Relaxed structures: F-43m ZnTe(111)B on I222 Ag2BaSnSe4(010)

8 cells of ZnTe(111)B on 2 of Ag2BaSnSe4(010), with [10-1] along [001]; the film is strained by −3.0% and −4.2% in the plane and +2.3% along its normal. The learned potential PET-MAD placed the film on the substrate, for up to three pairs of terminations. DFT then relaxed up to 6 Å on each side of the interface, with the rest of the substrate held and the rest of the film rigid, and the same atoms of each slab alone.

The interface (24 Ag, 12 Ba, 48 Se, 12 Sn, 56 Te and 56 Zn atoms), relaxed in r2SCAN+rVV10:
208
Lattice="0 8.3494 0 -14.2779 0 0 0 0 60.48" pbc="T T F"
Se -8.528 1.61 6.989
Se -1.389 1.61 6.989
Se -12.883 6.733 6.995
Se -5.744 6.733 6.995
Sn -14.273 0.002 8.355
Sn -7.134 0.002 8.355
Ag -10.54 1.453 8.53
Ag -3.401 1.453 8.53
Ag -10.865 6.893 8.528
Ag -3.726 6.893 8.528
Ba -7.138 4.172 8.64
Ba 0.001 4.172 8.64
Se -12.731 1.433 9.851
Se -5.592 1.433 9.851
Se -8.678 6.924 9.857
Se -1.539 6.924 9.857
Se -9.234 2.707 10.812
Se -2.095 2.707 10.812
Se -12.181 5.639 10.811
Se -5.042 5.639 10.811
Ba -10.708 0 12.267
Ba -3.57 0 12.267
Ag -7.139 2.683 12.267
Ag 0 2.683 12.267
Sn -10.708 4.175 12.267
Sn -3.57 4.175 12.267
Ag -7.139 5.667 12.267
Ag 0 5.667 12.267
Se -12.173 2.722 13.745
Se -5.034 2.722 13.745
Se -9.244 5.627 13.745
Se -2.105 5.627 13.745
Se -8.604 1.453 14.528
Se -1.465 1.453 14.528
Se -12.813 6.897 14.528
Se -5.674 6.897 14.528
Sn -7.139 0 16.006
Sn 0 0 16.006
Ag -10.708 1.492 16.006
Ag -3.57 1.492 16.006
Ba -7.139 4.175 16.006
Ba 0 4.175 16.006
Ag -10.708 6.858 16.006
Ag -3.57 6.858 16.006
Se -12.813 1.453 17.485
Se -5.674 1.453 17.485
Se -8.604 6.897 17.485
Se -1.465 6.897 17.485
Se -9.244 2.722 18.267
Se -2.105 2.722 18.267
Se -12.173 5.627 18.267
Se -5.034 5.627 18.267
Ba -10.708 0 19.745
Ba -3.57 0 19.745
Ag -7.139 2.683 19.745
Ag 0 2.683 19.745
Sn -10.708 4.175 19.745
Sn -3.57 4.175 19.745
Ag -7.139 5.667 19.745
Ag 0 5.667 19.745
Se -12.173 2.722 21.224
Se -5.034 2.722 21.224
Se -9.244 5.627 21.224
Se -2.105 5.627 21.224
Se -8.604 1.453 22.006
Se -1.465 1.453 22.006
Se -12.813 6.897 22.006
Se -5.674 6.897 22.006
Ag -10.769 1.463 23.428
Sn -14.258 0.011 23.495
Sn -7.12 0.021 23.479
Ag -3.534 1.465 23.475
Ba -7.099 4.198 23.458
Ag -3.607 6.848 23.502
Ag -10.696 6.877 23.475
Ba -0.037 4.145 23.557
Se -1.49 6.886 24.924
Se -5.591 1.431 24.952
Se -12.821 1.465 24.99
Se -8.609 6.951 24.978
Se -9.285 2.75 25.611
Se -12.38 5.849 25.807
Se -5.019 5.631 25.852
Se -1.659 2.683 26.36
Ag -7.202 2.77 27.003
Sn -10.766 4.306 26.995
Ag -7.176 5.625 27.193
Ba -10.733 0.079 27.275
Sn -3.469 4.191 27.341
Ag -0.183 5.619 27.273
Ba -3.39 8.302 27.255
Se -5.139 2.514 28.415
Se -11.922 2.781 28.643
Se -9.302 5.697 28.593
Ag -0.404 3.198 28.889
Se -2.138 5.709 28.891
Zn -10.185 3.834 30.14
Zn -5.666 2.981 30.71
Te -8.13 2.803 31.472
Te -11.435 0.653 31.593
Te -0.703 2.781 31.631
Te -7.86 6.97 31.584
Te -0.745 6.999 31.645
Te -4.334 0.668 31.698
Te -4.298 4.951 31.813
Te -11.463 4.907 32.089
Zn -9.101 0.585 32.709
Zn -1.861 0.708 32.716
Zn -1.753 4.889 32.723
Zn -12.604 2.659 32.754
Zn -8.949 5 32.842
Zn -5.634 7.003 32.833
Zn -12.716 7.128 32.785
Zn -4.728 2.776 33.135
Te -9.006 0.695 35.359
Te -1.88 0.695 35.371
Te -12.592 2.758 35.405
Te -8.988 4.859 35.443
Te -1.875 4.86 35.374
Te -12.588 6.957 35.413
Te -5.447 6.954 35.429
Te -5.454 2.772 35.525
Zn -13.756 0.687 36.387
Zn -6.617 0.687 36.387
Zn -10.187 2.775 36.387
Zn -3.048 2.775 36.387
Zn -13.756 4.862 36.387
Zn -6.617 4.862 36.387
Zn -10.187 6.949 36.387
Zn -3.048 6.949 36.387
Te -13.768 0.687 39.011
Te -6.629 0.687 39.011
Te -10.198 2.775 39.011
Te -3.059 2.775 39.011
Te -13.768 4.862 39.011
Te -6.629 4.862 39.011
Te -10.198 6.949 39.011
Te -3.059 6.949 39.011
Zn -11.377 0.687 39.98
Zn -4.238 0.687 39.98
Zn -7.807 2.775 39.98
Zn -0.668 2.775 39.98
Zn -11.377 4.862 39.98
Zn -4.238 4.862 39.98
Zn -7.807 6.949 39.98
Zn -0.668 6.949 39.98
Te -11.388 0.687 42.604
Te -4.249 0.687 42.604
Te -7.819 2.775 42.604
Te -0.68 2.775 42.604
Te -11.388 4.862 42.604
Te -4.249 4.862 42.604
Te -7.819 6.949 42.604
Te -0.68 6.949 42.604
Zn -8.997 0.687 43.573
Zn -1.858 0.687 43.573
Zn -12.567 2.775 43.573
Zn -5.428 2.775 43.573
Zn -8.997 4.862 43.573
Zn -1.858 4.862 43.573
Zn -12.567 6.949 43.573
Zn -5.428 6.949 43.573
Te -9.009 0.687 46.197
Te -1.87 0.687 46.197
Te -12.578 2.775 46.197
Te -5.439 2.775 46.197
Te -9.009 4.862 46.197
Te -1.87 4.862 46.197
Te -12.578 6.949 46.197
Te -5.439 6.949 46.197
Zn -13.756 0.687 47.166
Zn -6.617 0.687 47.166
Zn -10.187 2.775 47.166
Zn -3.048 2.775 47.166
Zn -13.756 4.862 47.166
Zn -6.617 4.862 47.166
Zn -10.187 6.949 47.166
Zn -3.048 6.949 47.166
Te -13.745 0.701 49.772
Te -6.606 0.68 49.771
Te -10.191 2.776 49.772
Te -3.046 2.776 49.816
Te -13.745 4.854 49.771
Te -6.606 4.876 49.772
Te -10.185 6.951 49.816
Te -3.053 6.951 49.772
Zn -7.786 2.778 50.694
Zn -0.647 6.953 50.694
Zn -11.365 0.702 50.796
Zn -4.227 0.675 50.796
Zn -0.639 2.778 50.794
Zn -11.366 4.85 50.796
Zn -4.226 4.877 50.796
Zn -7.778 6.953 50.794
Te -7.772 2.784 53.349
Te -0.633 6.959 53.349
Te -4.368 0.426 53.431
Te -11.506 0.954 53.429
Te -0.345 2.781 53.425
Te -11.507 4.601 53.431
Te -4.367 5.128 53.429
Te -7.483 6.956 53.425
Zn -9.052 0.54 53.467
Zn -1.918 0.853 53.465
Zn -5.184 2.777 53.467
Zn -1.913 4.715 53.467
Zn -9.057 5.028 53.465
Zn -12.323 6.951 53.467

The strained slab of F-43m ZnTe(111)B alone (56 Te and 56 Zn atoms), relaxed in r2SCAN+rVV10:
112
Lattice="0 8.3494 0 -14.2779 0 0 0 0 35.84" pbc="T T F"
Te -7.774 2.784 6.949
Te -0.638 2.783 6.957
Te -7.761 6.958 6.973
Te -0.624 6.958 6.971
Te -11.476 0.621 7.133
Te -4.337 0.626 7.137
Te -4.335 4.948 7.141
Te -11.477 4.953 7.137
Zn -10.214 2.787 7.672
Zn -3.072 2.785 7.715
Zn -8.924 0.539 8.152
Zn -1.786 0.535 8.154
Zn -8.925 5.032 8.156
Zn -1.782 5.03 8.157
Zn -12.728 2.787 8.291
Zn -5.593 2.789 8.292
Zn -12.724 6.964 8.355
Zn -5.578 6.962 8.352
Te -9.003 0.698 10.811
Te -1.864 0.697 10.813
Te -9.002 4.876 10.813
Te -1.863 4.876 10.814
Te -12.587 2.787 10.882
Te -5.449 2.787 10.884
Te -12.581 6.962 10.918
Te -5.442 6.962 10.917
Zn -13.753 0.7 11.828
Zn -6.614 0.7 11.828
Zn -10.183 2.787 11.828
Zn -3.044 2.787 11.828
Zn -13.753 4.875 11.828
Zn -6.614 4.875 11.828
Zn -10.183 6.962 11.828
Zn -3.044 6.962 11.828
Te -13.764 0.7 14.453
Te -6.625 0.7 14.453
Te -10.195 2.787 14.453
Te -3.056 2.787 14.453
Te -13.764 4.875 14.453
Te -6.625 4.875 14.453
Te -10.195 6.962 14.453
Te -3.056 6.962 14.453
Zn -11.373 0.7 15.421
Zn -4.234 0.7 15.421
Zn -7.804 2.787 15.421
Zn -0.665 2.787 15.421
Zn -11.373 4.875 15.421
Zn -4.234 4.875 15.421
Zn -7.804 6.962 15.421
Zn -0.665 6.962 15.421
Te -11.385 0.7 18.046
Te -4.246 0.7 18.046
Te -7.815 2.787 18.046
Te -0.676 2.787 18.046
Te -11.385 4.875 18.046
Te -4.246 4.875 18.046
Te -7.815 6.962 18.046
Te -0.676 6.962 18.046
Zn -8.994 0.7 19.015
Zn -1.855 0.7 19.015
Zn -12.563 2.787 19.015
Zn -5.424 2.787 19.015
Zn -8.994 4.875 19.015
Zn -1.855 4.875 19.015
Zn -12.563 6.962 19.015
Zn -5.424 6.962 19.015
Te -9.005 0.7 21.639
Te -1.866 0.7 21.639
Te -12.575 2.787 21.639
Te -5.436 2.787 21.639
Te -9.005 4.875 21.639
Te -1.866 4.875 21.639
Te -12.575 6.962 21.639
Te -5.436 6.962 21.639
Zn -13.753 0.7 22.608
Zn -6.614 0.7 22.608
Zn -10.183 2.787 22.608
Zn -3.044 2.787 22.608
Zn -13.753 4.875 22.608
Zn -6.614 4.875 22.608
Zn -10.183 6.962 22.608
Zn -3.044 6.962 22.608
Te -13.741 0.713 25.213
Te -6.603 0.692 25.213
Te -10.188 2.788 25.214
Te -13.742 4.867 25.213
Te -6.602 4.888 25.213
Te -3.049 6.963 25.214
Te -3.042 2.788 25.258
Te -10.181 6.963 25.258
Zn -7.783 2.791 26.135
Zn -0.644 6.965 26.135
Zn -11.362 0.715 26.237
Zn -4.223 0.688 26.238
Zn -0.636 2.79 26.236
Zn -11.362 4.863 26.238
Zn -4.223 4.889 26.237
Zn -7.775 6.965 26.236
Te -7.768 2.796 28.79
Te -0.629 6.971 28.79
Te -4.365 0.438 28.873
Zn -9.049 0.552 28.909
Zn -1.915 0.866 28.907
Te -11.502 0.966 28.871
Zn -5.181 2.789 28.908
Te -0.341 2.794 28.866
Te -11.504 4.613 28.873
Zn -1.91 4.727 28.909
Zn -9.053 5.04 28.907
Te -4.363 5.141 28.871
Zn -12.32 6.964 28.908
Te -7.48 6.969 28.866

The interface (24 Ag, 12 Ba, 48 Se, 12 Sn, 56 Te and 56 Zn atoms), relaxed in r2SCAN+rVV10:
208
Lattice="0 8.3494 0 -14.2779 0 0 0 0 64" pbc="T T F"
Se -8.528 1.61 6.924
Se -1.389 1.61 6.924
Se -12.883 6.733 6.93
Se -5.744 6.733 6.93
Sn -14.273 0.002 8.29
Sn -7.134 0.002 8.29
Ag -10.54 1.453 8.465
Ag -3.401 1.453 8.465
Ag -10.865 6.893 8.463
Ag -3.726 6.893 8.463
Ba -7.138 4.172 8.575
Ba 0.001 4.172 8.575
Se -12.731 1.433 9.786
Se -5.592 1.433 9.786
Se -8.678 6.924 9.792
Se -1.539 6.924 9.792
Se -9.234 2.707 10.746
Se -2.095 2.707 10.746
Se -12.181 5.639 10.746
Se -5.042 5.639 10.746
Ba -10.708 0 12.202
Ba -3.57 0 12.202
Ag -7.139 2.683 12.202
Ag 0 2.683 12.202
Sn -10.708 4.175 12.202
Sn -3.57 4.175 12.202
Ag -7.139 5.667 12.202
Ag 0 5.667 12.202
Se -12.173 2.722 13.68
Se -5.034 2.722 13.68
Se -9.244 5.627 13.68
Se -2.105 5.627 13.68
Se -8.604 1.453 14.462
Se -1.465 1.453 14.462
Se -12.813 6.897 14.462
Se -5.674 6.897 14.462
Sn -7.139 0 15.941
Sn 0 0 15.941
Ag -10.708 1.492 15.941
Ag -3.57 1.492 15.941
Ba -7.139 4.175 15.941
Ba 0 4.175 15.941
Ag -10.708 6.858 15.941
Ag -3.57 6.858 15.941
Se -12.813 1.453 17.419
Se -5.674 1.453 17.419
Se -8.604 6.897 17.419
Se -1.465 6.897 17.419
Se -9.244 2.722 18.202
Se -2.105 2.722 18.202
Se -12.173 5.627 18.202
Se -5.034 5.627 18.202
Ba -10.708 0 19.68
Ba -3.57 0 19.68
Ag -7.139 2.683 19.68
Ag 0 2.683 19.68
Sn -10.708 4.175 19.68
Sn -3.57 4.175 19.68
Ag -7.139 5.667 19.68
Ag 0 5.667 19.68
Se -12.173 2.722 21.159
Se -5.034 2.722 21.159
Se -9.244 5.627 21.159
Se -2.105 5.627 21.159
Se -8.604 1.453 21.941
Se -1.465 1.453 21.941
Se -12.813 6.897 21.941
Se -5.674 6.897 21.941
Sn -14.276 0.001 23.417
Ag -10.693 1.482 23.44
Ag -3.556 1.496 23.397
Ba -14.268 4.171 23.448
Ba -7.16 4.175 23.412
Ag -3.574 6.848 23.412
Sn -7.154 8.338 23.399
Ag -10.753 6.854 23.454
Se -5.664 1.466 24.83
Se -12.801 1.43 24.906
Se -8.638 6.901 24.881
Se -1.472 6.89 24.874
Se -9.231 2.65 25.754
Se -5.091 5.641 25.751
Se -1.977 2.79 25.895
Se -12.302 5.611 25.895
Ba -3.593 0.051 26.986
Ag -7.065 2.691 27.068
Ag -7.23 5.572 27.108
Ba -10.709 8.283 27.18
Ag -14.109 2.729 27.254
Sn -10.715 4.11 27.261
Sn -3.598 4.231 27.296
Ag -0.175 5.624 27.267
Se -5.062 2.626 28.59
Se -9.237 5.619 28.628
Se -12.06 2.568 28.743
Se -2.267 5.88 28.694
Te -13.757 5.279 31.302
Te -6.671 5.514 31.316
Te -6.672 1.149 31.364
Te -13.98 1.185 31.378
Te -2.982 3.345 31.447
Te -10.19 7.69 31.381
Zn -7.303 3.346 32.505
Zn -11.634 5.922 32.53
Zn -7.845 7.497 32.537
Zn -11.783 0.865 32.627
Zn -4.509 1.694 32.61
Zn -0.657 3.311 32.559
Zn -4.531 4.996 32.59
Zn -0.231 7.357 32.585
Te -7.863 3.332 35.087
Te -11.388 5.43 35.104
Te -7.855 7.506 35.148
Te -0.727 7.472 35.148
Te -4.268 1.221 35.162
Te -11.431 1.287 35.169
Te -0.693 3.325 35.165
Te -4.276 5.432 35.153
Zn -9.011 1.237 36.099
Zn -1.861 1.248 36.106
Zn -5.467 3.326 36.108
Zn -12.605 3.38 36.121
Zn -9.002 5.427 36.109
Zn -1.883 5.38 36.121
Zn -12.591 7.507 36.111
Zn -5.484 7.502 36.117
Te -9.021 1.243 38.735
Te -1.882 1.243 38.735
Te -12.591 3.33 38.735
Te -5.452 3.33 38.735
Te -9.021 5.418 38.735
Te -1.882 5.418 38.735
Te -12.591 7.505 38.735
Te -5.452 7.505 38.735
Zn -13.769 1.243 39.703
Zn -6.63 1.243 39.703
Zn -10.2 3.33 39.703
Zn -3.061 3.33 39.703
Zn -13.769 5.418 39.703
Zn -6.63 5.418 39.703
Zn -10.2 7.505 39.703
Zn -3.061 7.505 39.703
Te -13.781 1.243 42.328
Te -6.642 1.243 42.328
Te -10.211 3.33 42.328
Te -3.072 3.33 42.328
Te -13.781 5.418 42.328
Te -6.642 5.418 42.328
Te -10.211 7.505 42.328
Te -3.072 7.505 42.328
Zn -11.389 1.243 43.296
Zn -4.25 1.243 43.296
Zn -7.82 3.33 43.296
Zn -0.681 3.33 43.296
Zn -11.389 5.418 43.296
Zn -4.25 5.418 43.296
Zn -7.82 7.505 43.296
Zn -0.681 7.505 43.296
Te -11.401 1.243 45.921
Te -4.262 1.243 45.921
Te -7.831 3.33 45.921
Te -0.693 3.33 45.921
Te -11.401 5.418 45.921
Te -4.262 5.418 45.921
Te -7.831 7.505 45.921
Te -0.693 7.505 45.921
Zn -9.01 1.243 46.889
Zn -1.871 1.243 46.889
Zn -12.579 3.33 46.889
Zn -5.44 3.33 46.889
Zn -9.01 5.418 46.889
Zn -1.871 5.418 46.889
Zn -12.579 7.505 46.889
Zn -5.44 7.505 46.889
Te -9.021 1.243 49.514
Te -1.882 1.243 49.514
Te -12.591 3.33 49.514
Te -5.452 3.33 49.514
Te -9.021 5.418 49.514
Te -1.882 5.418 49.514
Te -12.591 7.505 49.514
Te -5.452 7.505 49.514
Zn -13.761 1.244 50.43
Zn -6.627 1.244 50.438
Zn -13.766 5.419 50.438
Zn -6.623 5.418 50.43
Zn -10.202 3.322 50.474
Zn -3.063 3.34 50.465
Zn -10.202 7.514 50.465
Zn -3.063 7.496 50.474
Te -13.537 1.239 53.062
Te -6.601 1.253 53.133
Te -3.127 3.518 53.149
Te -13.74 5.428 53.133
Te -6.398 5.413 53.062
Te -10.266 7.693 53.149
Te -10.283 3.15 53.171
Te -3.144 7.325 53.171
Zn -4.093 1.253 53.471
Zn -0.679 3.229 53.466
Zn -7.835 3.438 53.497
Zn -11.232 5.427 53.471
Zn -7.818 7.404 53.466
Zn -0.697 7.612 53.497
Zn -11.386 1.235 54.764
Zn -4.247 5.41 54.764
Te -11.922 1.134 57.091
Te -4.783 5.309 57.091

The strained slab of F-43m ZnTe(111)B alone (56 Te and 56 Zn atoms), relaxed in r2SCAN+rVV10:
112
Lattice="0 8.3494 0 -14.2779 0 0 0 0 40.32" pbc="T T F"
Te -6.718 1.171 7.293
Te -13.863 1.303 7.293
Te -3.037 3.33 7.287
Te -13.856 5.345 7.293
Te -6.723 5.478 7.293
Te -10.176 7.504 7.287
Zn -11.696 0.778 8.52
Zn -4.553 1.703 8.52
Zn -7.343 3.324 8.508
Zn -0.723 3.326 8.481
Zn -4.556 4.954 8.52
Zn -11.692 5.877 8.521
Zn -7.862 7.501 8.481
Zn -0.204 7.498 8.508
Te -4.275 1.226 11.074
Te -11.416 1.256 11.073
Te -7.872 3.327 11.072
Te -0.716 3.328 11.091
Te -11.414 5.401 11.075
Te -4.277 5.431 11.074
Te -7.855 7.503 11.091
Te -0.733 7.501 11.072
Zn -5.461 3.329 12.049
Zn -12.6 7.503 12.049
Zn -9.019 1.223 12.051
Zn -1.878 1.258 12.05
Zn -12.62 3.329 12.05
Zn -9.017 5.432 12.051
Zn -1.88 5.397 12.051
Zn -5.481 7.504 12.05
Te -9.019 1.243 14.672
Te -1.88 1.243 14.672
Te -12.588 3.33 14.672
Te -5.45 3.33 14.672
Te -9.019 5.418 14.672
Te -1.88 5.418 14.672
Te -12.588 7.505 14.672
Te -5.45 7.505 14.672
Zn -13.767 1.243 15.64
Zn -6.628 1.243 15.64
Zn -10.197 3.33 15.64
Zn -3.058 3.33 15.64
Zn -13.767 5.418 15.64
Zn -6.628 5.418 15.64
Zn -10.197 7.505 15.64
Zn -3.058 7.505 15.64
Te -13.778 1.243 18.265
Te -6.639 1.243 18.265
Te -10.209 3.33 18.265
Te -3.07 3.33 18.265
Te -13.778 5.418 18.265
Te -6.639 5.418 18.265
Te -10.209 7.505 18.265
Te -3.07 7.505 18.265
Zn -11.387 1.243 19.233
Zn -4.248 1.243 19.233
Zn -7.818 3.33 19.233
Zn -0.679 3.33 19.233
Zn -11.387 5.418 19.233
Zn -4.248 5.418 19.233
Zn -7.818 7.505 19.233
Zn -0.679 7.505 19.233
Te -11.399 1.243 21.858
Te -4.26 1.243 21.858
Te -7.829 3.33 21.858
Te -0.69 3.33 21.858
Te -11.399 5.418 21.858
Te -4.26 5.418 21.858
Te -7.829 7.505 21.858
Te -0.69 7.505 21.858
Zn -9.008 1.243 22.826
Zn -1.869 1.243 22.826
Zn -12.577 3.33 22.826
Zn -5.438 3.33 22.826
Zn -9.008 5.418 22.826
Zn -1.869 5.418 22.826
Zn -12.577 7.505 22.826
Zn -5.438 7.505 22.826
Te -9.019 1.243 25.451
Te -1.88 1.243 25.451
Te -12.588 3.33 25.451
Te -5.45 3.33 25.451
Te -9.019 5.418 25.451
Te -1.88 5.418 25.451
Te -12.588 7.505 25.451
Te -5.45 7.505 25.451
Zn -13.759 1.244 26.367
Zn -6.625 1.244 26.375
Zn -10.2 3.322 26.412
Zn -3.061 3.34 26.402
Zn -13.764 5.419 26.375
Zn -6.62 5.418 26.367
Zn -10.2 7.514 26.402
Zn -3.061 7.496 26.412
Te -13.534 1.239 28.999
Te -6.395 5.413 28.999
Te -6.598 1.253 29.07
Te -10.281 3.15 29.108
Te -3.125 3.518 29.086
Te -13.738 5.428 29.07
Te -3.142 7.325 29.108
Te -10.264 7.693 29.086
Zn -4.091 1.253 29.408
Zn -0.677 3.229 29.403
Zn -7.833 3.438 29.434
Zn -11.23 5.427 29.408
Zn -7.816 7.404 29.403
Zn -0.694 7.612 29.434
Zn -11.383 1.235 30.702
Zn -4.244 5.41 30.702
Te -11.919 1.134 33.028
Te -4.781 5.309 33.028
